Relaxed structures: amorphous SiO2/HfO2 with an oxide layer of 50% Gd and 50% Po

Each slab has the added oxide between SiO2 below and HfO2 above. Learned potentials melted, quenched and relaxed it. DFT then relaxed only its middle, for up to 12 steps.

A slab (Gd4Hf24O110Po4Si24), relaxed in r2SCAN:
166
Lattice="10.5 0 0 0 10.5 0 0 0 29" pbc="T T F"
O 4.412 6.795 5.064
O 7.144 5.593 5.165
O 6.762 8.245 5.204
O 9.366 8.758 5.212
O 7.743 0.365 5.398
O 1.712 7.989 5.394
O 9.973 4.476 5.646
O 1.966 5.513 5.6
Si 6.051 6.814 5.579
Si 2.872 6.86 5.785
Si 7.913 9.271 5.793
O 7.751 3.126 5.943
Si 8.308 4.665 5.969
Si 0.274 8.526 6.032
O 5.55 1.588 6.074
Si 7.18 1.645 6.273
Si 0.908 4.649 6.506
O 0.64 10.018 6.523
O 3.124 0.401 6.624
O 1.903 3.441 7.029
Si 4.538 0.977 7.192
O 5.881 6.712 7.191
O 10.245 7.582 7.232
O 8.402 5.485 7.366
O 3.268 7.054 7.362
O 7.734 9.245 7.441
Si 1.796 0.036 7.494
O 4.245 4.676 7.567
O 7.498 1.3 7.851
O 0.429 5.288 7.938
Si 4.544 6.226 7.949
Si 3.195 3.532 8.041
Si 9.655 6.299 8.017
O 5.365 10.351 8.042
O 4.045 2.17 8.149
O 1.057 1.199 8.389
Si 6.973 10.341 8.4
O 2.264 9.379 8.54
O 9.89 2.995 8.961
Si 0.892 2.57 9.298
O 2.296 3.478 9.367
O 5.031 6.39 9.505
O 9.393 6.586 9.591
O 6.752 10.089 10.009
O 4.991 3.994 10.134
Si 2.449 9.008 10.091
O 2.109 7.431 10.332
O 4.037 9.338 10.315
O 7.432 5.115 10.362
Si 5.806 5.316 10.497
Gd 8.802 2.449 10.773
Si 8.824 5.818 10.917
Po 4.906 2.096 10.956
O 0.862 2.601 10.987
Si 5.476 9.602 11.036
O 1.44 9.812 11.05
O 9.822 4.551 11.429
O 9.708 0.712 11.459
O 6.75 2.404 11.485
O 2.016 5.053 11.505
O 5.954 8.227 11.692
Si 2.115 6.658 11.761
Si 0.868 3.961 11.911
O 5.608 5.732 12.066
O 5.12 0.211 12.171
O 8.613 6.714 12.2
Si 0.33 10.319 12.183
O 3.515 7.128 12.447
O 3.959 2.686 12.624
Si 5.138 7.205 12.638
O 0.974 6.962 12.834
O 9.922 9.19 12.947
O 1.303 0.431 13.341
O 0.994 3.531 13.431
Hf 9.758 7.411 13.716
Gd 3.276 1.027 13.99
Po 4.164 4.514 14.071
O 5.342 7.446 14.175
O 0.028 5.743 15.195
O 4.182 2.915 15.306
O 5.658 5.014 15.326
O 8.265 6.96 15.264
O 2.698 5.126 15.362
O 0.144 8.34 15.368
O 8.114 10.192 15.477
O 4.55 10.467 15.534
O 6.928 2.284 15.628
Gd 1.065 3.474 15.646
Po 10.175 10.328 15.649
Po 2.14 7.199 15.808
O 8.396 4.436 15.865
O 2.106 1.362 16.002
O 9.662 2.162 16.016
Si 9.161 5.871 16.09
Hf 6.387 0.34 16.185
Gd 6.099 7.176 16.184
Si 8.294 2.902 16.32
Hf 5.639 3.685 16.866
O 3.94 7.324 16.898
O 2.239 9.206 17.046
Hf 3.332 0.339 17.25
O 6.369 9.238 17.386
O 5.266 1.469 17.63
O 1.547 6.559 17.603
O 10.258 9.958 17.594
O 6.214 5.519 17.715
O 9.374 6.153 17.652
O 7.548 2.978 17.812
O 0.654 3.796 17.814
O 4.462 3.846 18.486
Hf 2.824 7.978 18.68
O 2.903 1.685 18.844
O 4.111 9.562 18.867
Hf 0.222 5.463 18.97
O 9.58 1.623 19.091
Hf 0.952 2.349 19.301
Hf 6.289 9.338 19.374
O 8.254 9.378 19.436
Hf 5.368 5.654 19.528
O 3.624 6.437 19.489
Hf 10.18 9.546 19.504
Hf 4.739 2.181 19.564
Hf 8.192 2.784 19.748
O 9.177 4.37 19.711
O 0.935 7.816 19.777
O 6.29 0.832 20.05
O 6.237 7.447 20.021
O 1.043 0.429 20.119
O 6.277 3.8 20.142
O 1.328 4.091 20.152
O 5.002 2.314 21.732
O 10.256 2.313 21.707
O 5.002 5.813 21.73
O 10.255 5.811 21.707
O 5.001 9.313 21.731
O 10.255 9.312 21.707
O 2.284 2.306 21.917
O 7.529 2.315 21.915
O 2.283 5.808 21.914
O 7.529 5.813 21.916
O 2.284 9.309 21.917
O 7.527 9.314 21.918
Hf 1.17 0.557 22.195
Hf 6.414 0.564 22.212
Hf 1.17 4.057 22.193
Hf 6.414 4.063 22.213
Hf 1.169 7.558 22.193
Hf 6.414 7.562 22.213
Hf 3.75 2.307 23.314
Hf 9.007 2.312 23.295
Hf 3.749 5.807 23.312
Hf 9.007 5.811 23.295
Hf 3.75 9.307 23.314
Hf 9.005 9.312 23.295
O 2.601 0.557 23.735
O 5.045 0.561 23.687
O 7.858 0.565 23.73
O 10.297 0.562 23.663
O 2.602 4.057 23.73
O 5.045 4.061 23.689
O 7.86 4.064 23.731
O 10.3 4.059 23.663
O 2.602 7.557 23.731
O 5.045 7.559 23.688
O 7.86 7.562 23.729
O 10.299 7.563 23.662

A slab (Gd4Hf24O110Po4Si24), relaxed in r2SCAN:
166
Lattice="10.5 0 0 0 10.5 0 0 0 29" pbc="T T F"
O 4.008 6.889 5.207
O 0.987 2.714 5.345
O 1.86 5.415 5.334
O 1.375 8.033 5.391
O 0.278 0.039 5.538
O 5.607 4.732 5.578
O 6.736 7.254 5.592
O 9.162 8.438 5.745
Si 2.464 6.873 5.804
O 5.872 1.86 5.928
Si 5.41 6.345 5.902
Si 0.933 4.253 5.967
Si 0.179 8.973 6.044
O 9.908 4.815 6.072
Si 1.073 1.298 6.197
O 6.916 9.828 6.191
O 2.594 0.757 6.418
Si 6.163 3.413 6.395
O 7.766 3.491 6.413
Si 7.649 8.38 6.383
Si 6.219 0.589 6.925
Si 8.824 4.387 7.213
O 2.664 7.051 7.424
O 1.383 4.031 7.496
O 5.21 6.527 7.5
O 4.829 0.07 7.621
O 0.377 8.959 7.643
O 0.527 1.597 7.727
Si 3.307 0.58 7.873
O 5.564 3.476 7.896
O 8.032 5.595 7.893
O 7.292 1.156 8.038
O 7.77 8.082 7.993
Si 3.836 6.4 8.351
O 3.392 2.081 8.496
Si 0.557 3.048 8.475
O 9.531 3.603 8.453
O 3.46 4.846 8.474
Si 4.21 3.451 8.759
O 2.446 10.055 8.835
Si 7.586 6.759 8.952
Si 0.805 9.545 9.055
Si 8.355 0.614 9.323
O 9.895 10.432 9.297
O 6.239 6.248 9.757
O 3.877 7.163 9.766
O 1.186 3.401 9.915
O 7.389 10.005 9.995
O 0.848 8.373 10.167
O 4.757 3.328 10.264
O 8.425 7.239 10.285
O 8.749 1.761 10.464
Si 5.114 6.848 10.774
O 0.468 5.892 11.216
Si 0.947 4.308 11.258
O 5.734 8.135 11.527
Si 5.674 3.007 11.553
O 6.955 4.034 11.562
Si 0.594 7.547 11.556
Po 7.766 8.751 11.567
Si 9.626 1.77 11.854
O 10.359 3.29 11.974
O 4.519 5.922 11.96
O 5.962 1.538 12.114
O 2.317 4.373 12.063
O 10.46 0.458 12.241
O 9.736 8.107 12.332
O 4.596 3.448 12.748
O 1.618 8.094 12.696
Si 3.697 4.784 12.782
O 8.572 2.015 13.111
Po 8.264 4.401 13.182
Hf 0.451 9.503 13.746
O 6.929 8.708 13.92
O 6.686 3.867 14.247
Gd 5.499 1.908 14.284
O 3.501 5.168 14.306
Po 4.982 8.442 14.306
Si 8.777 1.766 14.786
O 8.186 5.806 14.781
O 1.952 10.017 14.909
O 9.906 0.65 14.997
O 4.832 10.285 15.145
O 9.107 3.342 15.168
O 10.036 8.537 15.194
O 3.401 2.269 15.278
O 7.339 1.456 15.4
Gd 8.002 7.697 15.785
O 5.615 7.52 15.938
Hf 3.11 4.24 16.036
Hf 3.101 0.525 16.154
Hf 7.424 4.258 16.187
O 5.392 3.839 16.421
O 2.409 6.205 16.4
O 1.28 3.63 16.609
Po 0.619 6.735 17.113
Gd 10.33 10.224 17.093
O 7.398 5.94 17.338
O 1.73 0.924 17.492
O 1.316 8.553 17.649
O 9.124 8.298 17.667
O 4.22 1.396 17.812
O 9.808 1.897 17.842
Si 0.218 3.281 17.819
O 3.901 9.111 17.75
O 7.412 3.2 17.937
O 9.736 4.607 17.879
O 3.71 4.647 17.965
Gd 5.175 6.654 18.02
O 7.467 10.387 18.043
Hf 5.34 3.213 18.445
Hf 5.46 10.289 18.513
O 1.25 6.369 19.03
O 6.203 8.378 19.02
O 1.301 3.214 19.129
Hf 8.162 1.541 19.263
O 6.063 4.915 19.277
Hf 8.104 4.959 19.278
Hf 2.578 8.649 19.313
Hf 2.523 1.365 19.378
O 6.155 1.562 19.404
Hf 8.151 8.61 19.362
Hf 2.527 4.931 19.555
O 1.482 10.231 19.718
O 3.691 6.765 19.82
O 3.8 3.14 19.95
O 8.836 6.742 19.894
O 9.11 10.305 19.928
O 8.952 3.266 20.012
O 3.991 10.274 19.962
O 2.629 1.489 21.576
O 7.88 1.492 21.565
O 2.629 4.988 21.577
O 7.883 4.994 21.562
O 2.626 8.496 21.577
O 7.879 8.503 21.562
O 5.157 1.49 21.77
O 10.411 1.493 21.768
O 5.157 4.993 21.763
O 10.412 4.99 21.764
O 5.155 8.493 21.764
O 10.409 8.494 21.77
Hf 9.297 3.241 22.047
Hf 9.299 6.742 22.046
Hf 4.044 3.241 22.057
Hf 4.043 6.742 22.057
Hf 4.041 10.242 22.06
Hf 9.295 10.245 22.05
Hf 6.634 4.993 23.147
Hf 6.632 8.493 23.149
Hf 1.381 1.49 23.163
Hf 6.635 1.491 23.153
Hf 1.38 4.988 23.16
Hf 1.379 8.492 23.163
O 2.677 3.237 23.533
O 7.928 3.244 23.518
O 2.678 6.74 23.533
O 7.93 6.745 23.515
O 2.677 10.241 23.538
O 7.928 10.245 23.526
O 0.233 3.242 23.584
O 5.488 3.245 23.578
O 0.236 6.739 23.578
O 5.489 6.744 23.577
O 0.233 10.243 23.584
O 5.487 10.24 23.582

A slab (Gd4Hf24O110Po4Si24), relaxed in r2SCAN:
166
Lattice="10.5 0 0 0 10.5 0 0 0 29" pbc="T T F"
O 7.545 0.778 5.074
O 10.329 0.141 5.19
O 1.851 8.677 5.302
O 4.796 1.503 5.418
O 2.401 5.958 5.52
O 2.276 0.732 5.568
O 6.737 3.185 5.586
Si 8.825 0.057 5.803
Si 6.364 1.635 5.831
O 4.416 7.71 5.803
O 8.548 8.969 5.798
Si 1.202 10.078 5.896
O 6.147 5.694 5.998
Si 2.773 7.508 5.956
O 2.776 3.269 6.078
Si 3.366 1.736 6.185
O 0.393 4.509 6.534
Si 2.027 4.667 6.488
Si 6.69 4.343 6.699
O 9.346 6.672 6.739
Si 5.548 6.995 6.76
Si 8.456 7.984 7.064
O 8.212 4.478 7.241
O 8.913 0.657 7.335
Si 9.656 5.201 7.35
O 6.854 7.806 7.272
O 6.475 1.238 7.414
O 0.888 9.844 7.486
O 2.497 7.604 7.555
O 3.584 1.217 7.701
O 5.593 3.934 7.841
O 2.55 5.073 7.976
O 4.798 6.534 8.12
Si 7.773 1.135 8.397
O 9.142 8.653 8.368
Si 3.217 6.475 8.466
Si 0.05 9.358 8.788
O 10.115 5.268 8.897
O 8.453 2.43 9.181
Si 3.555 1.348 9.288
Si 5.061 3.671 9.357
O 3.603 2.958 9.455
O 0.953 8.346 9.608
O 7.251 0.245 9.659
O 10.111 10.482 9.853
O 4.746 0.547 10.027
O 2.835 6.689 9.992
O 2.281 0.764 10.102
O 6.038 2.62 10.06
O 4.937 4.934 10.355
Si 6.212 1.071 10.637
Si 8.641 2.711 10.779
Gd 0.544 4.935 10.839
Si 1.861 7.749 10.767
O 10.077 2.077 11.254
O 8.83 4.226 11.32
Si 10.124 0.434 11.401
O 2.807 8.928 11.381
Si 2.425 0.003 11.536
O 7.422 6.362 11.525
O 7.49 1.938 11.681
O 2.596 4.569 11.751
Si 4.085 5.098 11.756
O 0.951 6.894 11.757
O 5.987 0.163 12.088
O 4.3 6.699 12.124
Po 6.009 7.753 12.149
O 0.97 0.042 12.191
O 8.95 10.381 12.319
O 3.439 0.676 12.602
O 5.049 4.411 12.959
Po 7.672 5.017 13.076
Si 4.78 0.105 13.266
Hf 7.601 0.71 13.507
O 4.773 9.052 13.7
O 9.537 5.316 13.857
O 6.58 6.907 13.873
O 5.5 1.071 14.338
Po 1.723 7.297 14.388
O 8.114 2.188 14.587
Si 4.829 4.647 14.592
O 10.446 8.213 14.55
O 7.709 9.601 14.656
O 3.942 5.957 14.943
O 3.991 3.411 15.198
O 6.32 4.707 15.298
Si 10.014 5.093 15.468
O 1.08 5.666 15.528
Gd 4.976 7.893 15.738
O 9.982 3.554 15.896
O 2.701 8.098 15.905
Po 8.88 8.643 15.947
Hf 4.883 1.944 16.235
O 9.001 6.007 16.34
O 7.085 7.625 16.418
O 9.676 0.367 16.48
O 3.51 0.658 16.515
Hf 8.692 2.195 16.508
O 6.699 1.18 16.913
Gd 3.071 5.087 17.142
Hf 7.075 5.688 17.173
O 5.106 6.205 17.425
O 4.657 3.312 17.749
O 7.819 3.77 17.693
O 4.882 9.097 17.848
O 1.494 3.871 17.86
O 1.245 9.126 18.033
O 8.316 9.472 18.239
Hf 3.051 10.211 18.225
Hf 10.281 0.022 18.415
O 9.468 1.863 18.592
Hf 6.389 10.456 18.592
O 1.548 1.055 18.883
O 2.749 6.578 18.919
O 7.187 6.59 19
O 4.521 0.861 19.08
O 10.085 6.944 19.302
Gd 4.861 7.42 19.421
Hf 1.263 2.986 19.482
O 6.855 1.591 19.634
Hf 4.948 2.758 19.648
Hf 8.225 3.135 19.609
Hf 1.349 7.781 19.592
Hf 8.447 7.956 19.671
O 3.039 9.083 20.024
O 3.119 3.632 20.105
O 6.463 4.065 20.136
O 6.568 9.092 20.108
O 10.086 9.408 20.136
O 10.045 3.901 20.152
O 1.314 7.969 21.749
O 4.823 7.968 21.749
O 8.333 7.97 21.749
O 1.321 2.718 21.756
O 4.822 2.718 21.754
O 8.325 2.72 21.752
O 1.32 5.244 21.945
O 4.821 5.243 21.946
O 8.322 5.246 21.941
O 1.321 10.497 21.943
O 4.823 10.493 21.945
O 8.324 10.496 21.94
Hf 3.069 4.129 22.239
Hf 6.572 4.13 22.236
Hf 10.07 4.127 22.236
Hf 3.07 9.382 22.232
Hf 6.575 9.381 22.23
Hf 10.072 9.377 22.234
Hf 1.321 1.462 23.338
Hf 4.823 1.465 23.335
Hf 8.324 1.463 23.334
Hf 1.319 6.716 23.333
Hf 4.822 6.715 23.332
Hf 8.324 6.715 23.332
O 3.072 2.758 23.712
O 6.574 2.757 23.707
O 10.068 2.755 23.71
O 3.068 8.009 23.7
O 6.575 8.008 23.701
O 10.073 8.007 23.712
O 3.072 0.317 23.76
O 6.573 0.316 23.759
O 10.072 0.312 23.761
O 3.07 5.569 23.761
O 6.572 5.568 23.759
O 10.069 5.564 23.761

A slab (Gd4Hf24O110Po4Si24), relaxed in r2SCAN:
166
Lattice="10.5 0 0 0 10.5 0 0 0 29" pbc="T T F"
O 6.318 6.711 5.041
O 3.939 5.173 5.064
O 8.316 8.392 5.22
O 1.421 1.264 5.295
O 9.181 1.003 5.361
O 1.202 4.577 5.359
O 3.978 0.631 5.496
O 5.67 9.144 5.528
O 0.269 9.429 5.496
O 8.992 4.563 5.558
O 10.44 6.802 5.567
O 6.534 1.057 5.72
Si 5.37 5.598 5.733
Si 6.825 8.054 5.802
Si 0.126 0.5 5.879
O 6.305 4.277 5.889
Si 9.786 8.22 5.926
Si 2.709 4.539 5.952
Si 10.389 5.257 6.04
Si 5.329 0.082 6.17
Si 2.78 1.459 6.164
O 3.137 3.019 6.249
Si 7.97 1.132 6.443
Si 7.769 4.099 6.548
O 8.038 2.604 7.078
O 4.993 6.322 7.133
O 2.613 5.385 7.336
O 7.034 8.044 7.431
O 0.086 0.824 7.491
O 9.595 8.329 7.541
O 8.042 10.459 7.554
O 2.591 0.856 7.665
O 10.423 5.112 7.675
O 5.168 0.045 7.793
O 7.86 4.992 7.897
Si 8.206 8.943 8.12
Si 3.793 6.082 8.177
Si 1.27 0.757 8.592
O 3.279 7.59 8.621
Si 9.235 4.966 8.767
O 1.429 9.717 9.137
Si 4.933 0.445 9.325
O 4.67 2.014 9.402
O 4.012 5.198 9.519
Si 2.703 8.789 9.634
O 9.612 3.663 9.674
O 8.268 8.705 9.701
O 0.996 1.813 9.768
O 9.117 6.207 9.791
O 3.884 9.873 9.888
O 6.271 0.215 10.303
O 1.664 4.266 10.4
Si 0.457 3.163 10.472
Si 8.8 7.513 10.699
Gd 6.001 2.96 10.765
Si 3.176 4.663 10.826
O 6.354 5.126 10.885
O 2.391 8.101 11.015
O 4.043 3.543 11.628
Po 5.628 6.755 11.623
O 9.988 7.857 11.693
O 7.562 7.354 11.799
Si 6.448 0.156 11.951
O 0.061 2.95 12.029
O 3.23 5.789 12.02
O 7.939 10.053 12.26
O 6.356 1.669 12.437
O 5.265 9.659 12.555
Gd 1.417 7.334 12.703
O 0.4 5.346 13.253
Si 0.56 3.72 13.39
O 5.744 5.952 13.522
O 0.493 9.33 13.543
O 2.907 0.139 13.606
O 2.092 3.382 13.718
Hf 3.801 4.349 13.652
Po 8.724 8.937 13.72
Si 4.245 9.711 13.846
O 3.604 8.195 14.088
Si 1.449 10.376 14.347
O 4.965 3.235 14.609
O 8.279 6.145 14.582
O 0.628 1.179 14.676
O 10.03 3.592 14.691
O 6.732 8.17 14.711
Si 6.711 6.538 14.771
O 3.24 5.69 14.954
O 8.227 10.387 15.03
O 5.083 10.329 15.084
Hf 10.017 5.586 15.274
O 0.913 7.022 15.289
Gd 9.304 1.682 15.748
O 1.899 9.589 15.748
Po 2.911 7.366 15.958
Gd 4.621 1.79 16.082
O 6.101 5.967 16.129
Hf 6.579 9.504 16.528
O 6.566 1.024 17
O 4.881 8.539 17.069
O 8.256 8.565 17.084
O 9.713 5.217 17.159
O 0.021 0.932 17.415
O 3.01 1.129 17.55
Hf 1.498 10.169 17.624
O 5.394 3.249 17.667
O 8.7 2.431 17.794
O 3.532 5.374 17.828
Hf 5.578 5.375 17.915
O 2.665 8.695 18.462
O 0.121 8.806 18.524
Po 6.928 2.398 18.707
O 7.311 4.574 18.723
O 6.579 9.503 18.762
Hf 8.523 8.821 18.991
Hf 9.304 5.196 19.072
O 5.726 6.874 19.108
Hf 4.781 8.606 19.115
O 1.383 3.133 19.171
O 0.829 6.125 19.237
Hf 10.251 1.739 19.304
Hf 2.504 4.959 19.437
Hf 2.987 1.652 19.468
O 1.374 0.469 19.581
O 8.846 6.995 19.843
Hf 1.376 7.97 19.829
O 9.032 0.11 19.862
O 9.258 3.405 20.001
O 3.797 3.456 19.969
O 4.012 10.459 19.954
O 3.193 6.9 20.05
O 5.229 1.652 21.567
O 10.479 1.651 21.565
O 5.229 5.157 21.567
O 10.479 5.161 21.563
O 5.23 8.658 21.567
O 10.481 8.659 21.564
O 2.702 1.662 21.761
O 7.951 1.663 21.761
O 2.702 5.161 21.762
O 7.95 5.161 21.759
O 2.702 8.66 21.76
O 7.953 8.66 21.76
Hf 9.065 3.413 22.05
Hf 9.067 6.911 22.048
Hf 3.817 10.411 22.05
Hf 9.067 10.411 22.048
Hf 3.816 3.412 22.053
Hf 3.817 6.912 22.05
Hf 1.231 1.658 23.149
Hf 1.23 5.16 23.149
Hf 1.231 8.659 23.149
Hf 6.482 1.659 23.151
Hf 6.482 5.16 23.151
Hf 6.483 8.659 23.151
O 5.189 3.41 23.525
O 10.439 3.412 23.519
O 5.189 6.914 23.523
O 10.438 6.912 23.521
O 5.189 10.412 23.523
O 10.438 10.411 23.521
O 2.379 3.41 23.577
O 7.63 3.412 23.577
O 2.379 6.91 23.575
O 7.63 6.909 23.575
O 2.379 10.41 23.574
O 7.63 10.41 23.573

A slab (Gd4Hf24O110Po4Si24), relaxed in r2SCAN:
166
Lattice="10.5 0 0 0 10.5 0 0 0 30" pbc="T T F"
O 1.486 5.811 5.402
O 1.448 0.438 5.695
O 2.027 2.975 5.657
O 0.643 8.482 5.758
O 9.312 0.175 6.076
O 3.98 1.221 6.073
Si 1.259 4.335 6.115
O 6.756 0.891 6.238
O 10.128 4.132 6.154
Si 1.515 7.2 6.311
O 5.111 9.277 6.319
Si 0.287 9.986 6.317
Si 2.407 1.551 6.391
O 3.102 7.544 6.524
Si 5.26 0.381 6.644
Si 8.188 0.898 7.05
Si 4.492 8.036 7.202
O 7.865 5.227 7.331
O 8.543 2.497 7.377
Si 9.067 4.085 7.41
O 5.612 6.841 7.398
O 1.867 4.511 7.618
O 0.76 6.857 7.717
O 0.387 9.993 7.941
O 2.063 1.444 8.021
O 5.217 0.581 8.244
Si 6.961 6.324 8.197
O 8.077 10.421 8.396
Si 0.943 5.465 8.538
O 7.754 7.709 8.629
O 10.018 4.666 8.661
O 4.125 8.691 8.659
Si 0.948 0.635 8.942
Si 7.726 9.158 9.355
Si 4.861 9.972 9.352
O 6.596 5.378 9.503
O 10.357 1.675 9.598
O 1.735 5.737 9.898
O 6.25 9.371 9.964
O 8.192 3.274 10.143
O 1.612 10.307 10.14
O 4.215 0.316 10.558
Si 6.83 4.134 10.558
O 8.777 9.143 10.589
Si 9.381 2.349 10.749
O 5.584 3.084 10.669
O 2.588 3.281 10.66
Si 2.499 4.872 11.021
Hf 4.001 2.122 11.352
O 8.651 1.123 11.54
O 3.888 5.346 11.657
Si 1.622 10.082 11.723
O 10.283 3.147 11.855
Si 9.029 10.091 11.873
O 7.16 4.757 12.02
O 2.418 8.708 12.202
O 0.092 9.993 12.274
O 1.522 5.107 12.353
O 2.498 0.705 12.521
Si 0.364 4.143 13.009
O 8.075 9.62 13.105
O 4.135 2.734 13.291
O 9.678 5.094 13.555
Hf 7.742 4.97 13.839
Gd 3.561 5.137 13.758
Po 3.222 9.408 13.936
O 4.299 7.481 14.023
O 7.324 7.209 14.06
O 1.257 3.507 14.198
O 5.741 5.495 14.446
Si 7.83 8.767 14.438
O 7.481 3.08 14.458
Si 5.745 7.191 14.79
O 1.549 8.884 14.814
Si 3.901 2.285 14.851
O 6.26 8.959 15.095
O 5.088 1.177 15.229
O 2.562 1.54 15.286
O 9.103 8.74 15.397
O 4.088 3.702 15.611
Si 7.968 2.176 15.7
O 7.59 0.576 15.869
O 9.588 2.071 15.864
Po 0.618 7.289 15.958
Hf 1.061 2.74 16.118
O 8.077 5.242 16.092
O 0.146 4.621 16.311
O 2.473 6.536 16.434
O 5.457 6.91 16.402
Gd 5.888 4.618 16.614
O 3.797 9.209 16.681
Po 5.535 10.463 16.745
Gd 9.6 10.387 16.869
O 7.204 2.809 17.011
Si 9.352 5.138 17.111
O 1.017 0.931 17.21
O 0.758 8.748 17.396
O 9.823 6.628 17.648
Hf 3.902 7.255 17.65
O 2.098 3.358 17.714
Hf 2.236 10.193 18.145
O 3.95 0.764 18.402
O 8.559 9.013 18.407
O 9.204 4.22 18.485
O 6.777 4.837 18.647
O 4.1 5.2 18.624
O 6.404 1.224 18.942
O 8.938 1.248 18.866
O 5.402 7.578 19.047
O 2.85 8.358 18.997
Hf 7.551 2.955 19.054
Hf 2.356 4.113 19.409
Gd 10.275 7.977 19.552
Hf 7.591 10.188 19.577
O 1.066 5.675 19.724
O 0.87 10.295 19.664
O 0.767 3.045 20.218
Po 5.517 5.321 20.23
Hf 4.749 1.316 20.286
O 5.933 3.182 20.338
Hf 10.3 1.301 20.389
Hf 9.945 4.765 20.379
Hf 4.332 8.48 20.463
O 5.883 9.883 20.523
O 3.446 2.93 20.677
O 8.987 6.484 20.719
O 8.732 3.05 20.81
O 3.714 6.572 20.927
O 8.964 10.157 20.925
O 3.435 10.27 20.875
O 4.801 1.324 22.489
O 10.048 1.334 22.477
O 4.805 4.827 22.486
O 10.049 4.831 22.48
O 4.805 8.319 22.492
O 10.052 8.328 22.481
O 2.274 1.319 22.673
O 7.52 1.334 22.68
O 2.274 4.819 22.674
O 7.522 4.836 22.685
O 2.278 8.318 22.68
O 7.523 8.331 22.684
Hf 3.39 3.071 22.966
Hf 8.636 3.083 22.965
Hf 3.392 6.567 22.97
Hf 8.638 6.583 22.969
Hf 3.391 10.07 22.971
Hf 8.635 10.083 22.964
Hf 0.801 1.322 24.061
Hf 6.052 1.329 24.074
Hf 0.802 4.819 24.064
Hf 6.051 4.829 24.076
Hf 0.803 8.32 24.065
Hf 6.053 8.326 24.078
O 4.758 3.079 24.443
O 10.008 3.079 24.437
O 10.006 6.577 24.443
O 4.754 10.076 24.45
O 10.005 10.083 24.435
O 1.95 3.068 24.487
O 7.201 3.08 24.496
O 1.947 6.566 24.488
O 4.755 6.571 24.451
O 7.2 6.583 24.502
O 1.946 10.069 24.488
O 7.197 10.08 24.493
